Relaxed structures from a DFT study of one Mg atom on free-standing monolayer h-BN with a single N vacancy

They can include metastable forms and reference structures, such as a clean host or a free molecule. Learned potentials proposed many of the starting structures, and made any amorphous part.

A slab (B36MgN35, net moment 1 μB), relaxed in r2SCAN+rVV10:
72
Lattice="14.9964 0 0 -7.4982 12.9873 0 0 0 14" pbc="T T F"
B 1.145 0.531 5.589
N 1.158 2.028 5.622
N 3.706 2.129 5.637
B 2.429 2.803 5.617
N 2.458 4.269 5.616
N 4.968 4.312 5.631
B 1.222 5.012 5.641
B 3.713 5.021 5.616
B 6.219 5.048 5.649
N 1.239 6.464 5.636
N 3.736 6.481 5.612
N 6.23 6.498 5.63
B 2.488 7.202 5.624
B 4.988 7.231 5.616
B 7.478 7.228 5.647
N 2.502 8.652 5.639
N 5.013 8.694 5.618
N 7.489 8.683 5.634
B 3.752 9.393 5.646
B 6.268 9.452 5.618
N 6.303 10.941 5.625
B 7.593 11.699 5.589
B 3.72 0.692 5.682
B 6.227 0.708 5.707
N 6.216 2.152 5.69
B 4.96 2.866 5.651
B 7.466 2.88 5.717
N -0.024 4.282 5.705
N 7.468 4.326 5.693
B -1.266 5.021 5.736
B 8.72 5.051 5.714
N -1.258 6.467 5.702
N 8.725 6.498 5.684
N 11.231 6.483 5.718
B -2.507 7.192 5.71
B -0.007 7.191 5.671
B 9.981 7.21 5.7
N -2.5 8.635 5.706
N 0 8.638 5.679
N 9.988 8.655 5.699
B -3.747 9.355 5.708
B -1.249 9.359 5.699
B 1.25 9.368 5.674
B 8.741 9.389 5.678
N -6.24 10.837 5.684
N -3.735 10.794 5.71
N -1.247 10.804 5.709
N 1.251 10.813 5.71
N 3.76 10.836 5.712
B -4.972 11.508 5.694
B -2.494 11.524 5.711
B -0.001 11.532 5.716
B 2.499 11.542 5.744
N -5.025 12.942 5.686
N -2.519 12.967 5.704
N -0.017 12.976 5.726
B 8.728 0.716 5.763
N 8.717 2.16 5.772
B -0.045 2.828 5.785
B 9.966 2.884 5.822
N 9.968 4.327 5.768
N 12.473 4.314 5.786
B 11.224 5.04 5.756
B 5.009 11.582 5.791
N 2.483 12.985 5.795
B 11.223 0.723 5.915
N 11.212 2.165 5.926
B 12.466 2.876 5.91
N 12.473 0.006 6.046
N 13.712 2.152 6.04
B 13.66 0.752 6.433
Mg 14.875 0.062 8.411

A slab (B36MgN35, net moment 1 μB), relaxed in r2SCAN+rVV10:
72
Lattice="14.9964 0 0 -7.4982 12.9873 0 0 0 14" pbc="T T F"
Mg 7.478 12.851 5.588
B 7.479 11.457 7.569
N 6.241 10.801 7.96
N 8.719 10.801 7.956
N 7.48 8.628 8.069
B 6.237 9.359 8.088
B 8.724 9.359 8.082
N 6.229 6.47 8.226
N 8.731 6.47 8.218
B 4.984 7.201 8.241
B 7.48 7.189 8.171
B 9.977 7.201 8.228
N 4.988 8.646 8.212
N 9.973 8.646 8.201
B -5.072 11.535 8.213
B 5.036 11.535 8.218
N -1.233 2.165 8.309
N 1.197 2.166 8.314
B -0.018 2.928 8.301
B 2.459 2.876 8.321
B 9.999 2.863 8.347
B 12.502 2.876 8.312
N 2.472 4.323 8.298
N 4.972 4.308 8.314
N 7.48 4.305 8.303
N 9.989 4.308 8.302
N 12.489 4.323 8.286
N -0.018 4.356 8.282
B 3.726 5.04 8.297
B 6.227 5.027 8.282
B 8.734 5.027 8.276
B 11.235 5.04 8.283
B -1.27 5.066 8.28
B 1.235 5.066 8.288
N -1.27 6.506 8.284
N 1.235 6.506 8.292
N 3.731 6.485 8.28
N 11.23 6.485 8.265
B -2.523 7.221 8.278
B -0.018 7.227 8.299
B 2.488 7.221 8.29
N -2.527 8.665 8.291
N -0.018 8.669 8.325
N 2.491 8.665 8.301
B -3.783 9.381 8.256
B -1.275 9.386 8.331
B 1.239 9.386 8.336
B 3.747 9.381 8.267
N -3.802 10.827 8.294
N 3.766 10.827 8.301
B 1.033 0.728 8.412
B 3.641 0.703 8.389
B 6.205 0.706 8.393
B 8.756 0.706 8.392
B 11.319 0.703 8.386
B 13.928 0.727 8.41
N 3.697 2.146 8.369
N 6.218 2.147 8.376
N 8.743 2.147 8.372
N 11.264 2.146 8.361
B 4.962 2.863 8.355
B 7.48 2.863 8.353
N -1.281 10.829 8.371
N 1.245 10.829 8.375
B -2.548 11.541 8.364
B -0.018 11.542 8.388
B 2.512 11.541 8.368
N -5.164 12.977 8.38
N -2.573 12.982 8.392
N -0.018 12.983 8.4
N 2.537 12.983 8.392
N 5.128 12.977 8.38

A slab (B36MgN35, net moment 1 μB), relaxed in r2SCAN+rVV10:
72
Lattice="14.9964 0 0 -7.4982 12.9873 0 0 0 14" pbc="T T F"
N 5.022 0.004 5.73
N 1.275 6.494 5.747
B 0.023 7.212 5.744
N -2.468 8.658 5.747
N 0.031 8.661 5.721
B -1.218 9.381 5.722
N -3.699 10.816 5.74
N -1.214 10.827 5.713
B -2.46 11.548 5.719
N 7.513 0.014 5.793
B 3.769 0.719 5.764
B 6.263 0.735 5.773
N 3.75 2.157 5.799
N 6.257 2.178 5.815
B 2.474 2.836 5.841
B 5.001 2.894 5.812
N 0.017 4.328 5.836
N 2.5 4.3 5.814
N 5.008 4.339 5.833
B 1.259 5.043 5.786
B 3.752 5.047 5.815
N -1.228 6.493 5.787
N 3.773 6.507 5.806
B -2.475 7.214 5.796
B 2.522 7.222 5.767
B 5.024 7.251 5.846
N -4.976 8.68 5.824
N 2.532 8.672 5.766
B -3.713 9.377 5.77
B 1.278 9.387 5.755
B 3.777 9.399 5.844
N 1.279 10.835 5.802
B -4.933 11.531 5.798
B 0.026 11.556 5.764
N -4.965 12.963 5.783
B 1.235 0.573 5.891
B 8.745 0.744 5.927
N 1.209 2.067 5.922
B 7.506 2.906 5.892
N 7.506 4.351 5.899
B -1.236 5.045 5.879
B 6.257 5.073 5.864
B 8.76 5.071 5.927
N -3.733 6.505 5.856
N 6.266 6.524 5.868
N 8.76 6.521 5.887
B 10.017 7.233 5.855
B 7.514 7.254 5.881
N 5.043 8.716 5.876
N 7.52 8.713 5.897
B 8.777 9.417 5.877
B 6.295 9.475 5.933
N -6.203 10.864 5.901
N 8.755 2.183 5.976
B -0.031 2.884 6.032
N -2.492 4.338 6.012
N 10.007 4.343 6
B 11.264 5.061 5.958
N 3.775 10.843 5.96
B 2.511 11.559 5.951
B 7.644 11.724 6.038
N 9.987 0.016 6.054
B 10.009 2.901 6.095
N 6.313 10.972 6.061
N 11.248 2.17 6.324
B 12.545 2.898 6.275
B 4.999 11.532 6.261
B 11.166 0.746 6.407
N -1.219 2.238 6.404
N 4.794 12.863 6.921
Mg 14.421 0.707 7.442
B 4.963 12.945 8.287

A slab (B36MgN35, net moment 1 μB), relaxed in r2SCAN+rVV10:
72
Lattice="14.9964 0 0 -7.4982 12.9873 0 0 0 14" pbc="T T F"
Mg 0.086 0.065 5.589
B 1.301 0.767 7.565
N 2.489 0.022 7.954
N 1.25 2.167 7.955
B 3.739 0.739 8.082
N 3.751 2.181 8.067
B 2.496 2.892 8.083
N 4.982 0.013 8.203
B 6.235 0.732 8.233
N 6.246 2.176 8.221
B 0.011 2.844 8.212
B 4.997 2.9 8.17
N 2.489 4.33 8.205
N 4.994 4.343 8.222
B 3.738 5.056 8.234
B -5.043 11.598 8.211
N 7.481 0.005 8.271
B 8.736 0.723 8.29
B 11.243 0.708 8.316
N 8.747 2.168 8.308
B 7.496 2.896 8.278
B 10.003 2.882 8.35
N -0.01 4.298 8.294
N 7.495 4.342 8.302
B 1.232 5.037 8.259
B 6.243 5.067 8.279
N 1.224 6.483 8.293
N 3.732 6.499 8.272
N 6.238 6.513 8.308
B -0.027 7.207 8.329
B 2.473 7.208 8.283
B 4.981 7.226 8.291
B 7.484 7.244 8.35
N -0.034 8.654 8.322
N 2.466 8.651 8.288
N 4.975 8.671 8.293
B -1.284 9.384 8.329
B 1.215 9.375 8.297
B 3.713 9.371 8.285
B 6.222 9.405 8.316
N -1.285 10.829 8.292
N 1.213 10.82 8.287
N 3.701 10.81 8.284
N -3.794 10.852 8.292
N 6.206 10.853 8.311
B -0.033 11.548 8.282
B 2.461 11.54 8.285
B 4.938 11.524 8.302
B -2.533 11.558 8.257
N 2.485 12.983 8.293
N 4.991 12.958 8.312
B 13.817 0.547 8.411
N 13.805 2.044 8.378
N 11.257 2.145 8.364
B 12.534 2.819 8.385
N 9.995 4.328 8.371
N 12.505 4.285 8.388
B -1.256 5.027 8.361
B 11.25 5.037 8.388
B 8.744 5.063 8.35
N -1.273 6.48 8.368
N 8.733 6.514 8.371
N 11.227 6.497 8.394
B -2.522 7.217 8.382
B 9.974 7.246 8.388
N -2.536 8.668 8.367
N 7.473 8.699 8.363
N 9.95 8.71 8.387
B -3.786 9.409 8.36
B 8.695 9.468 8.384
N 8.659 10.956 8.377
B 7.369 11.714 8.41

A slab (B36N35, net moment 1 μB), relaxed in r2SCAN+rVV10:
71
Lattice="14.9964 0 0 -7.4982 12.9873 0 0 0 14" pbc="T T F"
B 1.233 0.713 6.759
N 2.472 0.003 6.937
N 1.238 2.141 6.937
B 3.735 0.725 6.989
N 3.747 2.165 6.977
B 2.494 2.874 6.989
B 5 2.888 7.035
N 4.987 0.004 7.051
N 7.497 0 7.089
B 6.244 0.723 7.068
B 8.754 0.718 7.103
B 11.272 0.708 7.117
N 6.251 2.167 7.066
N 8.757 2.162 7.127
B 0.006 2.86 7.108
B 7.504 2.887 7.108
N -0.001 4.307 7.136
N 2.495 4.319 7.051
N 5.001 4.332 7.066
N 7.503 4.333 7.131
B 1.244 5.038 7.094
B 3.747 5.048 7.068
B 6.251 5.057 7.108
N 1.242 6.483 7.109
N 3.747 6.494 7.089
N 6.25 6.504 7.127
B -0.008 7.207 7.139
B 2.492 7.208 7.095
B 4.998 7.224 7.103
N -0.012 8.652 7.127
N 2.489 8.652 7.09
N 4.998 8.672 7.093
B -1.262 9.378 7.138
B 1.238 9.374 7.101
B 3.738 9.375 7.08
B 6.248 9.41 7.117
N -3.77 10.835 7.136
N -1.263 10.823 7.109
N 1.238 10.819 7.09
N 3.733 10.815 7.068
N 6.243 10.863 7.097
B -2.514 11.548 7.094
B -0.011 11.543 7.094
B 2.489 11.539 7.08
B 4.976 11.532 7.08
B -5.02 11.564 7.108
N 2.51 12.982 7.093
N 5.03 12.964 7.097
B 13.838 0.596 7.233
N -1.196 2.074 7.241
N 11.267 2.146 7.181
B 12.534 2.831 7.218
B 10.012 2.877 7.167
N 10.004 4.323 7.189
N 12.512 4.293 7.213
B -1.247 5.033 7.183
B 11.258 5.036 7.205
B 8.753 5.055 7.171
N -1.257 6.482 7.176
N 8.745 6.504 7.189
N 11.242 6.492 7.205
B -2.506 7.213 7.19
B 7.497 7.234 7.167
B 9.989 7.234 7.205
N -2.514 8.66 7.176
N 7.491 8.686 7.181
N 9.972 8.691 7.213
B -3.764 9.392 7.183
B 8.718 9.441 7.218
N -6.301 10.916 7.241
B 7.434 11.688 7.233
